Relaxed structures: Pbam Ru5Si3(110) on P-3m1 MgI2(0001)

2 cells of Ru5Si3(110) on 6 of MgI2(0001), with [001] along [11-20]; the film is strained by +3.5% and −2.6% in the plane and −0.2% along its normal. The learned potential PET-MAD placed the film on the substrate, for up to three pairs of terminations. DFT then relaxed up to 6 Å on each side of the interface, with the rest of the substrate held and the rest of the film rigid, and the same atoms of each slab alone.

The interface (36 I, 18 Mg, 60 Ru and 36 Si atoms), relaxed in r2SCAN+rVV10:
150
Lattice="4.1553 0 0 0 21.5917 0 0 0 46.08" pbc="T T F"
I 2.075 1.196 6.959
I 4.152 4.794 6.959
I 2.075 8.393 6.959
I 4.152 11.992 6.959
I 2.075 15.59 6.959
I 4.152 19.189 6.959
Mg 2.073 3.593 8.613
Mg 4.15 7.192 8.613
Mg 2.073 10.79 8.613
Mg 4.15 14.389 8.613
Mg 2.073 17.988 8.613
Mg 4.15 21.586 8.613
I 4.151 2.395 10.273
I 2.073 5.993 10.273
I 4.151 9.592 10.273
I 2.073 13.191 10.273
I 4.151 16.789 10.273
I 2.073 20.388 10.273
I 2.078 1.2 13.794
I 0 4.798 13.794
I 2.078 8.397 13.794
I 0 11.995 13.794
I 2.078 15.594 13.794
I 0 19.193 13.794
Mg 0 0 15.459
Mg 2.078 3.599 15.459
Mg 0 7.197 15.459
Mg 2.078 10.796 15.459
Mg 0 14.394 15.459
Mg 2.078 17.993 15.459
I 0 2.399 17.125
I 2.078 5.998 17.125
I 0 9.596 17.125
I 2.078 13.195 17.125
I 0 16.794 17.125
I 2.078 20.392 17.125
I 0.19 4.816 20.494
I 1.915 15.613 20.495
I 2.295 1.099 20.608
I 3.966 11.896 20.61
I 2.042 8.369 20.666
I 0.062 19.167 20.666
Mg 2.331 3.574 22.088
Mg 3.932 14.371 22.088
Mg 0.042 7.175 22.303
Mg 2.064 17.973 22.303
Mg 1.902 10.752 22.36
Mg 0.205 21.549 22.359
I 0.343 2.468 23.817
I 1.766 13.263 23.816
I 2.277 5.845 23.89
I 3.986 16.642 23.89
I 3.966 9.563 24.048
I 2.297 20.36 24.047
Ru 0.941 3.031 26.532
Ru 2.969 5.196 26.462
Ru 1.174 13.827 26.531
Ru 3.301 15.993 26.463
Si 3.009 1.708 26.795
Si 3.261 12.503 26.794
Si 3.153 7.425 26.992
Ru 3.247 9.774 27.011
Si 3.118 18.223 26.991
Ru 3.023 20.571 27.011
Ru 0.951 0.303 27.103
Ru 1.164 11.099 27.102
Si 0.96 5.04 27.833
Si 1.155 15.835 27.833
Ru 1.074 7.59 27.945
Ru 1.042 18.384 27.945
Ru 3.208 14.212 28.45
Ru 3.063 3.416 28.45
Si 0.997 2.087 28.879
Si 1.119 12.882 28.879
Ru 3.084 0.671 29.066
Ru 3.128 5.991 29.112
Si 1.086 9.885 29.128
Ru 3.187 11.467 29.066
Ru 3.143 16.787 29.113
Si 1.029 20.68 29.128
Ru 3.159 8.715 29.492
Ru 3.111 19.511 29.492
Ru 1.025 4.231 30.096
Ru 1.091 15.026 30.096
Si 1.048 6.821 30.244
Si 1.068 17.616 30.244
Ru 1.036 0.844 31.002
Ru 3.115 2.576 31.005
Ru 1.08 11.64 31.001
Ru 3.157 13.372 31.004
Si 3.117 4.875 31.339
Si 3.143 10.252 31.324
Si 3.154 15.67 31.34
Si 3.128 21.048 31.324
Ru 3.135 7.173 31.618
Ru 1.058 8.951 31.562
Ru 3.135 17.969 31.618
Ru 1.058 19.747 31.562
Si 1.059 2.907 32.389
Si 1.059 13.703 32.389
Ru 1.058 5.429 32.57
Ru 1.058 16.225 32.57
Ru 3.135 1.018 33.074
Ru 3.135 11.814 33.074
Ru 3.135 3.7 33.607
Si 1.058 7.655 33.622
Ru 3.134 9.095 33.607
Si 1.057 10.532 33.588
Ru 3.135 14.495 33.607
Si 1.058 18.451 33.622
Ru 3.134 19.891 33.607
Si 1.057 21.328 33.588
Ru 3.135 6.376 34.139
Ru 3.135 17.172 34.139
Ru 1.057 1.978 34.607
Ru 1.057 12.774 34.607
Si 1.059 4.503 34.773
Si 1.059 15.299 34.773
Ru 3.137 0.2 35.583
Ru 1.058 9.177 35.63
Ru 3.137 10.996 35.583
Ru 1.058 19.972 35.63
Si 3.135 2.52 35.829
Si 3.135 13.316 35.829
Si 3.136 7.931 35.911
Si 3.136 18.727 35.911
Ru 3.138 4.803 36.212
Ru 1.059 6.505 36.157
Ru 3.138 15.599 36.212
Ru 1.059 17.301 36.157
Si 1.058 0.673 36.774
Si 1.058 11.469 36.774
Ru 1.058 3.233 37.057
Ru 1.058 14.029 37.057
Ru 3.137 9.531 37.742
Ru 3.137 20.327 37.742
Ru 3.131 1.448 38.046
Ru 3.131 12.243 38.046
Ru 3.135 6.747 38.074
Si 1.057 8.163 38.084
Ru 3.135 17.542 38.074
Si 1.057 18.959 38.084
Si 1.06 5.341 38.332
Si 1.06 16.137 38.332
Ru 3.141 4.001 38.754
Ru 3.141 14.797 38.754
Ru 1.056 10.57 38.858
Ru 1.056 21.366 38.858
Si 1.052 2.227 39.162
Si 1.052 13.023 39.162

The strained slab of Pbam Ru5Si3(110) alone (60 Ru and 36 Si atoms), relaxed in r2SCAN+rVV10:
96
Lattice="4.1553 0 0 0 21.5917 0 0 0 25.92" pbc="T T F"
Ru 3.136 5.021 6.564
Ru 3.136 15.817 6.564
Si 3.136 1.725 6.8
Ru 1.058 3.036 6.779
Si 3.136 12.521 6.8
Ru 1.058 13.832 6.779
Si 3.136 7.344 7.011
Si 3.136 18.139 7.011
Ru 1.058 0.285 7.184
Ru 3.136 9.742 7.218
Ru 1.058 11.08 7.184
Ru 3.136 20.538 7.218
Si 1.059 5.138 7.945
Si 1.059 15.934 7.945
Ru 1.058 7.65 8.007
Ru 1.058 18.446 8.007
Ru 3.136 3.405 8.611
Ru 3.136 14.2 8.611
Si 1.058 2.095 9.021
Si 1.058 12.891 9.021
Ru 3.136 0.686 9.187
Ru 3.136 6.007 9.175
Si 1.058 9.905 9.232
Ru 3.136 11.482 9.187
Ru 3.136 16.803 9.175
Si 1.058 20.701 9.232
Ru 3.136 8.726 9.623
Ru 3.136 19.522 9.623
Ru 1.059 4.271 10.19
Ru 1.059 15.067 10.19
Si 1.059 6.864 10.319
Si 1.059 17.66 10.319
Ru 1.058 0.85 11.117
Ru 3.136 2.59 11.132
Ru 1.058 11.646 11.117
Ru 3.136 13.386 11.132
Si 3.136 4.885 11.441
Si 3.136 10.264 11.44
Si 3.136 15.681 11.441
Si 3.136 21.06 11.44
Ru 3.136 7.177 11.731
Ru 1.058 8.955 11.675
Ru 3.136 17.972 11.731
Ru 1.058 19.751 11.675
Si 1.06 2.911 12.502
Si 1.06 13.707 12.502
Ru 1.058 5.433 12.683
Ru 1.058 16.229 12.683
Ru 3.136 1.022 13.187
Ru 3.136 11.818 13.187
Ru 3.136 3.704 13.72
Si 1.058 7.659 13.735
Ru 3.134 9.099 13.72
Si 1.058 10.536 13.701
Ru 3.136 14.499 13.72
Si 1.058 18.455 13.735
Ru 3.134 19.895 13.72
Si 1.058 21.332 13.701
Ru 3.135 6.38 14.252
Ru 3.135 17.176 14.252
Ru 1.058 1.982 14.72
Ru 1.058 12.777 14.72
Si 1.059 4.507 14.887
Si 1.059 15.303 14.887
Ru 3.138 0.204 15.697
Ru 1.059 9.18 15.744
Ru 3.138 11 15.697
Ru 1.059 19.976 15.744
Si 3.135 2.524 15.942
Si 3.135 13.32 15.942
Si 3.137 7.935 16.024
Si 3.137 18.731 16.024
Ru 3.138 4.807 16.325
Ru 1.059 6.509 16.271
Ru 3.138 15.602 16.325
Ru 1.059 17.305 16.271
Si 1.058 0.677 16.887
Si 1.058 11.473 16.887
Ru 1.058 3.237 17.17
Ru 1.058 14.033 17.17
Ru 3.137 9.535 17.856
Ru 3.137 20.331 17.856
Ru 3.131 1.451 18.159
Ru 3.136 6.75 18.187
Si 1.058 8.167 18.197
Ru 3.131 12.247 18.159
Ru 3.136 17.546 18.187
Si 1.058 18.963 18.197
Si 1.06 5.345 18.446
Si 1.06 16.141 18.446
Ru 3.142 4.005 18.868
Ru 3.142 14.801 18.868
Ru 1.057 10.574 18.971
Ru 1.057 21.37 18.971
Si 1.053 2.231 19.276
Si 1.053 13.027 19.276

The interface (36 I, 18 Mg, 60 Ru and 36 Si atoms), relaxed in r2SCAN+rVV10:
150
Lattice="4.1553 0 0 0 21.5917 0 0 0 46.08" pbc="T T F"
I 2.075 1.196 6.993
I 4.152 4.794 6.993
I 2.075 8.393 6.993
I 4.152 11.992 6.993
I 2.075 15.59 6.993
I 4.152 19.189 6.993
Mg 2.073 3.593 8.646
Mg 4.15 7.192 8.646
Mg 2.073 10.79 8.646
Mg 4.15 14.389 8.646
Mg 2.073 17.988 8.646
Mg 4.15 21.586 8.646
I 4.151 2.395 10.307
I 2.073 5.993 10.307
I 4.151 9.592 10.307
I 2.073 13.191 10.307
I 4.151 16.789 10.307
I 2.073 20.388 10.307
I 2.078 1.2 13.827
I 0 4.798 13.827
I 2.078 8.397 13.827
I 0 11.995 13.827
I 2.078 15.594 13.827
I 0 19.193 13.827
Mg 0 0 15.493
Mg 2.078 3.599 15.493
Mg 0 7.197 15.493
Mg 2.078 10.796 15.493
Mg 0 14.394 15.493
Mg 2.078 17.993 15.493
I 0 2.399 17.159
I 2.078 5.998 17.159
I 0 9.596 17.159
I 2.078 13.195 17.159
I 0 16.794 17.159
I 2.078 20.392 17.159
I 0.083 4.803 20.534
I 1.932 15.596 20.535
I 2.064 8.452 20.617
I 4.104 19.247 20.616
I 2.143 1.208 20.702
I 4.022 12 20.703
Mg 2.228 3.69 22.244
Mg 0.019 7.157 22.223
Mg 3.937 14.483 22.244
Mg 1.99 17.951 22.221
Mg 0 0.021 22.368
Mg 2.008 10.816 22.371
I 2.119 6.015 23.895
I 4.045 16.81 23.895
I 0.268 2.519 23.966
I 4.146 9.487 23.977
I 1.736 13.315 23.967
I 2.015 20.283 23.971
Si 3.021 1.006 26.573
Ru 3.031 9.445 26.579
Si 3.117 11.801 26.573
Ru 3.108 20.24 26.581
Ru 1.012 2.73 26.857
Ru 0.973 13.526 26.859
Si 3.061 4.177 27.322
Si 3.078 14.973 27.322
Si 3.09 7.058 27.493
Si 3.049 17.854 27.492
Ru 0.97 5.516 27.558
Ru 1.013 16.312 27.558
Ru 0.966 0.201 27.666
Ru 1.017 10.996 27.666
Ru 1.036 8.221 27.951
Ru 0.948 19.017 27.951
Ru 3.049 2.092 28.602
Ru 3.09 12.888 28.602
Si 3.089 10.141 28.817
Si 3.049 20.939 28.818
Ru 0.973 3.596 29.416
Ru 1.011 14.392 29.416
Ru 3.06 5.296 29.487
Ru 3.077 16.092 29.487
Si 0.983 1.292 29.849
Si 0.986 6.69 29.77
Si 1 12.088 29.849
Si 0.996 17.486 29.77
Ru 3.069 7.964 30.018
Ru 3.069 18.76 30.018
Ru 0.999 9.754 30.085
Ru 0.983 20.549 30.085
Si 3.063 3.292 30.878
Si 3.076 14.088 30.878
Ru 3.066 0.749 31.024
Ru 3.072 11.544 31.024
Ru 0.99 5.124 31.521
Ru 0.992 15.92 31.521
Si 3.069 6.427 32.044
Si 3.069 17.223 32.044
Ru 0.992 2.464 32.063
Ru 0.99 7.865 32.063
Si 3.069 9.304 32.078
Ru 0.992 13.26 32.063
Ru 0.99 18.661 32.063
Si 3.069 20.1 32.078
Ru 0.991 10.583 32.596
Ru 0.991 21.379 32.596
Ru 3.068 4.198 33.093
Ru 3.068 14.994 33.093
Si 3.07 1.676 33.274
Si 3.07 12.472 33.274
Ru 0.995 5.94 34.05
Ru 0.995 16.736 34.05
Ru 3.069 7.721 34.106
Ru 3.069 18.517 34.106
Si 0.99 3.656 34.311
Si 0.99 14.452 34.311
Si 0.991 9.028 34.35
Si 0.991 19.824 34.35
Ru 3.071 10.413 34.602
Ru 3.071 21.209 34.602
Ru 0.993 1.373 34.651
Ru 0.993 12.169 34.651
Si 3.072 5.602 35.444
Si 3.072 16.398 35.444
Ru 3.069 3.041 35.578
Ru 3.069 13.837 35.578
Ru 0.993 7.478 36.159
Ru 0.993 18.274 36.159
Si 3.071 8.662 36.495
Si 3.071 19.458 36.495
Ru 0.993 4.768 36.559
Ru 0.993 10.226 36.557
Ru 0.993 15.564 36.559
Ru 0.993 21.022 36.557
Si 3.069 0.855 36.714
Si 3.069 11.651 36.714
Ru 0.991 2.14 37.17
Ru 0.991 12.936 37.17
Si 3.069 3.859 37.833
Ru 3.071 6.377 37.759
Si 3.069 14.655 37.833
Ru 3.071 17.173 37.759
Ru 3.071 9.852 38.535
Ru 3.071 20.648 38.535
Ru 0.995 8.543 38.569
Ru 0.995 19.339 38.569
Si 0.994 6.156 38.739
Si 0.994 16.952 38.739
Si 0.991 0.503 38.962
Ru 3.069 1.759 39.005
Si 0.991 11.299 38.962
Ru 3.069 12.555 39.005
Ru 0.99 3.87 39.141
Ru 0.99 14.666 39.141

The strained slab of Pbam Ru5Si3(110) alone (60 Ru and 36 Si atoms), relaxed in r2SCAN+rVV10:
96
Lattice="4.1553 0 0 0 21.5917 0 0 0 25.92" pbc="T T F"
Si 3.065 1.006 6.607
Si 3.065 11.802 6.607
Ru 3.065 9.419 6.826
Ru 3.065 20.215 6.826
Ru 0.987 2.745 7.075
Ru 0.987 13.541 7.075
Si 3.065 4.206 7.462
Si 3.065 15.002 7.462
Si 3.065 7.03 7.616
Si 3.065 17.826 7.616
Ru 0.987 5.522 7.717
Ru 0.987 16.318 7.717
Ru 0.987 0.21 7.76
Ru 0.987 11.006 7.76
Ru 0.987 8.221 8.093
Ru 0.987 19.017 8.093
Ru 3.065 2.069 8.71
Ru 3.065 12.865 8.71
Si 3.065 10.201 8.979
Si 3.065 20.997 8.979
Ru 0.988 3.61 9.571
Ru 3.065 5.309 9.649
Ru 0.988 14.405 9.571
Ru 3.065 16.105 9.649
Si 0.987 6.703 9.928
Si 0.987 17.499 9.928
Si 0.988 1.303 9.975
Si 0.988 12.099 9.975
Ru 3.065 7.977 10.156
Ru 0.987 9.771 10.211
Ru 3.065 18.773 10.156
Ru 0.987 20.567 10.211
Si 3.066 3.285 11.01
Si 3.066 14.081 11.01
Ru 3.065 0.76 11.16
Ru 3.065 11.556 11.16
Ru 0.987 5.131 11.675
Ru 0.987 15.927 11.675
Ru 0.988 2.476 12.202
Si 3.065 6.439 12.184
Ru 0.986 7.877 12.203
Si 3.065 9.317 12.217
Ru 0.988 13.272 12.202
Si 3.065 17.235 12.184
Ru 0.986 18.673 12.203
Si 3.065 20.113 12.217
Ru 0.987 10.595 12.735
Ru 0.987 21.391 12.735
Ru 3.064 4.211 13.232
Ru 3.064 15.007 13.232
Si 3.066 1.688 13.413
Si 3.066 12.484 13.413
Ru 0.991 5.952 14.189
Ru 3.065 7.734 14.245
Ru 0.991 16.748 14.189
Ru 3.065 18.529 14.245
Si 0.986 3.668 14.451
Si 0.987 9.041 14.49
Si 0.986 14.464 14.451
Si 0.987 19.836 14.49
Ru 3.067 10.425 14.741
Ru 3.067 21.221 14.741
Ru 0.989 1.385 14.79
Ru 0.989 12.181 14.79
Si 3.068 5.614 15.584
Si 3.068 16.41 15.584
Ru 3.065 3.053 15.717
Ru 3.065 13.849 15.717
Ru 0.989 7.491 16.299
Ru 0.989 18.287 16.299
Si 3.067 8.674 16.635
Si 3.067 19.47 16.635
Ru 0.989 4.78 16.698
Ru 0.989 10.238 16.697
Ru 0.989 15.576 16.698
Ru 0.989 21.034 16.697
Si 3.065 0.867 16.853
Si 3.065 11.663 16.853
Ru 0.987 2.152 17.309
Ru 0.987 12.948 17.309
Ru 3.068 6.39 17.899
Ru 3.068 17.186 17.899
Si 3.065 3.872 17.972
Si 3.065 14.668 17.972
Ru 0.992 8.556 18.708
Ru 3.067 9.864 18.674
Ru 0.992 19.352 18.708
Ru 3.067 20.66 18.674
Si 0.99 6.168 18.878
Si 0.99 16.964 18.878
Si 0.988 0.515 19.102
Ru 3.065 1.772 19.144
Si 0.988 11.311 19.102
Ru 3.065 12.567 19.144
Ru 0.986 3.883 19.28
Ru 0.986 14.678 19.28

The interface (36 I, 18 Mg, 60 Ru and 36 Si atoms), relaxed in r2SCAN+rVV10:
150
Lattice="4.1553 0 0 0 21.5917 0 0 0 46.08" pbc="T T F"
I 2.075 1.196 6.959
I 4.152 4.794 6.959
I 2.075 8.393 6.959
I 4.152 11.992 6.959
I 2.075 15.59 6.959
I 4.152 19.189 6.959
Mg 2.073 3.593 8.613
Mg 4.15 7.192 8.613
Mg 2.073 10.79 8.613
Mg 4.15 14.389 8.613
Mg 2.073 17.988 8.613
Mg 4.15 21.586 8.613
I 4.151 2.395 10.274
I 2.073 5.993 10.274
I 4.151 9.592 10.274
I 2.073 13.191 10.274
I 4.151 16.789 10.274
I 2.073 20.388 10.274
I 2.078 1.2 13.794
I 0 4.798 13.794
I 2.078 8.397 13.794
I 0 11.995 13.794
I 2.078 15.594 13.794
I 0 19.193 13.794
Mg 0 0 15.459
Mg 2.078 3.599 15.459
Mg 0 7.197 15.459
Mg 2.078 10.796 15.459
Mg 0 14.394 15.459
Mg 2.078 17.993 15.459
I 0 2.399 17.125
I 2.078 5.998 17.125
I 0 9.596 17.125
I 2.078 13.195 17.125
I 0 16.794 17.125
I 2.078 20.392 17.125
I 2.059 1.241 20.522
I 0.017 4.878 20.544
I 4.12 12.038 20.531
I 2.158 8.393 20.629
I 2.009 15.675 20.561
I 4.02 19.183 20.635
Mg 4.048 0.033 22.179
Mg 2.107 3.696 22.164
Mg 2.126 10.827 22.186
Mg 4.07 14.49 22.176
Mg 0.06 7.207 22.338
Mg 1.961 18.006 22.352
I 0.103 2.457 23.79
I 1.913 13.249 23.801
I 0.186 9.658 23.91
I 1.829 20.46 23.908
I 2.087 5.986 24.002
I 4.093 16.781 24.02
Ru 1.009 2.076 26.32
Ru 0.96 12.872 26.32
Si 3.083 0.691 26.845
Ru 0.979 9.969 26.826
Si 3.042 11.484 26.843
Ru 0.991 20.767 26.83
Ru 0.996 4.499 26.982
Si 2.994 8.524 26.998
Ru 0.971 15.297 26.979
Si 3.134 19.321 26.999
Ru 0.885 7.198 27.219
Ru 1.09 17.995 27.218
Ru 3.069 2.918 27.775
Ru 3.055 13.709 27.777
Si 3.075 5.424 27.958
Si 3.047 16.216 27.959
Ru 0.981 1.127 28.7
Ru 0.989 11.922 28.698
Ru 3.042 10.149 28.853
Ru 3.082 20.944 28.854
Si 0.969 8.794 29.017
Si 0.999 19.589 29.018
Si 0.991 3.424 29.153
Si 0.978 14.22 29.15
Ru 3.045 7.463 29.278
Ru 3.08 18.258 29.278
Ru 0.983 5.74 29.384
Ru 0.986 16.536 29.383
Si 3.062 1.521 30.073
Si 3.063 12.317 30.072
Ru 3.063 4.002 30.309
Ru 3.061 14.799 30.309
Ru 0.969 10.375 30.807
Ru 0.999 21.171 30.808
Ru 0.984 2.237 31.324
Ru 0.973 7.653 31.317
Si 3.049 9.079 31.29
Ru 0.985 13.033 31.324
Ru 0.997 18.449 31.317
Si 3.074 19.874 31.289
Si 3.055 6.218 31.418
Si 3.07 17.015 31.419
Ru 0.985 4.929 31.861
Ru 0.985 15.725 31.861
Ru 3.061 0.518 32.358
Ru 3.061 11.314 32.358
Si 3.063 3.041 32.539
Si 3.063 13.837 32.539
Ru 0.988 9.572 33.315
Ru 0.988 20.368 33.315
Ru 3.063 7.791 33.371
Ru 3.063 18.587 33.371
Si 0.983 1.047 33.628
Si 0.984 6.448 33.629
Si 0.983 11.843 33.628
Si 0.984 17.244 33.629
Ru 0.985 3.322 33.945
Ru 3.063 5.1 33.889
Ru 0.985 14.118 33.945
Ru 3.063 15.896 33.889
Si 3.065 9.96 34.581
Si 3.065 20.755 34.581
Ru 3.062 1.636 34.871
Ru 3.062 12.432 34.871
Ru 0.984 7.977 35.38
Ru 0.984 18.772 35.38
Si 3.061 6.657 35.833
Si 3.061 17.453 35.833
Ru 0.983 5.278 35.936
Ru 0.984 10.696 35.919
Ru 0.983 16.074 35.936
Ru 0.984 21.492 35.919
Si 3.062 3.833 36.001
Si 3.062 14.629 36.001
Ru 0.986 2.572 36.46
Ru 0.986 13.368 36.46
Ru 3.06 8.921 36.77
Ru 3.06 19.716 36.77
Si 3.064 0.672 37.069
Si 3.064 11.468 37.069
Ru 3.062 5.447 37.921
Ru 0.983 7.173 37.921
Ru 3.062 16.242 37.921
Ru 0.983 17.969 37.921
Si 0.982 9.502 38.041
Si 0.982 20.298 38.041
Ru 3.063 2.726 38.304
Si 0.985 4.167 38.265
Ru 3.063 13.522 38.304
Si 0.985 14.963 38.265
Ru 0.987 1.026 38.494
Ru 0.987 11.822 38.494
Si 3.061 7.811 38.97
Si 3.061 18.607 38.97
Ru 3.059 10.235 39.167
Ru 3.059 21.031 39.167

The strained slab of Pbam Ru5Si3(110) alone (60 Ru and 36 Si atoms), relaxed in r2SCAN+rVV10:
96
Lattice="4.1553 0 0 0 21.5917 0 0 0 25.92" pbc="T T F"
Ru 0.982 2.03 6.601
Ru 0.982 12.826 6.601
Si 3.06 0.64 6.871
Si 3.06 11.436 6.871
Si 3.06 8.577 7.12
Ru 0.982 10.005 7.079
Si 3.06 19.373 7.12
Ru 0.982 20.801 7.079
Ru 0.984 4.519 7.202
Ru 0.984 15.315 7.202
Ru 0.982 7.236 7.43
Ru 0.982 18.031 7.43
Ru 3.061 2.904 7.89
Ru 3.061 13.7 7.89
Si 3.061 5.444 8.172
Si 3.061 16.24 8.172
Ru 0.983 1.162 8.906
Ru 0.983 11.958 8.906
Ru 3.06 10.236 9.028
Ru 3.06 21.032 9.028
Si 0.983 8.841 9.23
Si 0.983 19.637 9.23
Si 0.983 3.47 9.354
Si 0.983 14.265 9.354
Ru 3.06 7.535 9.457
Ru 3.06 18.331 9.457
Ru 0.983 5.786 9.586
Ru 0.983 16.582 9.586
Si 3.061 1.531 10.305
Si 3.061 12.327 10.305
Ru 3.061 4.015 10.482
Ru 3.061 14.811 10.482
Ru 0.982 10.406 11.013
Ru 0.982 21.202 11.013
Ru 0.983 2.265 11.522
Ru 0.983 7.684 11.517
Si 3.06 9.104 11.491
Ru 0.983 13.06 11.522
Ru 0.983 18.48 11.517
Si 3.06 19.9 11.491
Si 3.061 6.242 11.584
Si 3.061 17.038 11.584
Ru 0.983 4.958 12.061
Ru 0.983 15.754 12.061
Ru 3.06 0.547 12.558
Ru 3.06 11.343 12.558
Si 3.061 3.07 12.739
Si 3.061 13.865 12.739
Ru 0.987 9.601 13.515
Ru 0.987 20.397 13.515
Ru 3.061 7.82 13.571
Ru 3.061 18.616 13.571
Si 0.981 1.076 13.829
Si 0.982 6.477 13.83
Si 0.981 11.872 13.829
Si 0.982 17.273 13.83
Ru 0.984 3.351 14.145
Ru 3.061 5.129 14.089
Ru 0.984 14.146 14.145
Ru 3.061 15.925 14.089
Si 3.063 9.988 14.781
Si 3.063 20.784 14.781
Ru 3.06 1.665 15.072
Ru 3.06 12.461 15.072
Ru 0.982 8.006 15.58
Ru 0.982 18.801 15.58
Si 3.06 6.686 16.034
Si 3.06 17.482 16.034
Ru 0.982 5.307 16.137
Ru 0.983 10.725 16.12
Ru 0.982 16.103 16.137
Ru 0.983 21.521 16.12
Si 3.06 3.862 16.201
Si 3.06 14.658 16.201
Ru 0.984 2.601 16.66
Ru 0.984 13.397 16.66
Ru 3.059 8.949 16.971
Ru 3.059 19.745 16.971
Si 3.062 0.701 17.269
Si 3.062 11.497 17.269
Ru 3.061 5.476 18.121
Ru 0.982 7.202 18.121
Ru 3.061 16.271 18.121
Ru 0.982 17.998 18.121
Si 0.98 9.531 18.242
Si 0.98 20.327 18.242
Ru 3.061 2.755 18.505
Si 0.983 4.196 18.466
Ru 3.061 13.551 18.505
Si 0.983 14.992 18.466
Ru 0.986 1.055 18.695
Ru 0.986 11.851 18.695
Si 3.059 7.84 19.17
Si 3.059 18.636 19.17
Ru 3.058 10.264 19.368
Ru 3.058 21.06 19.368
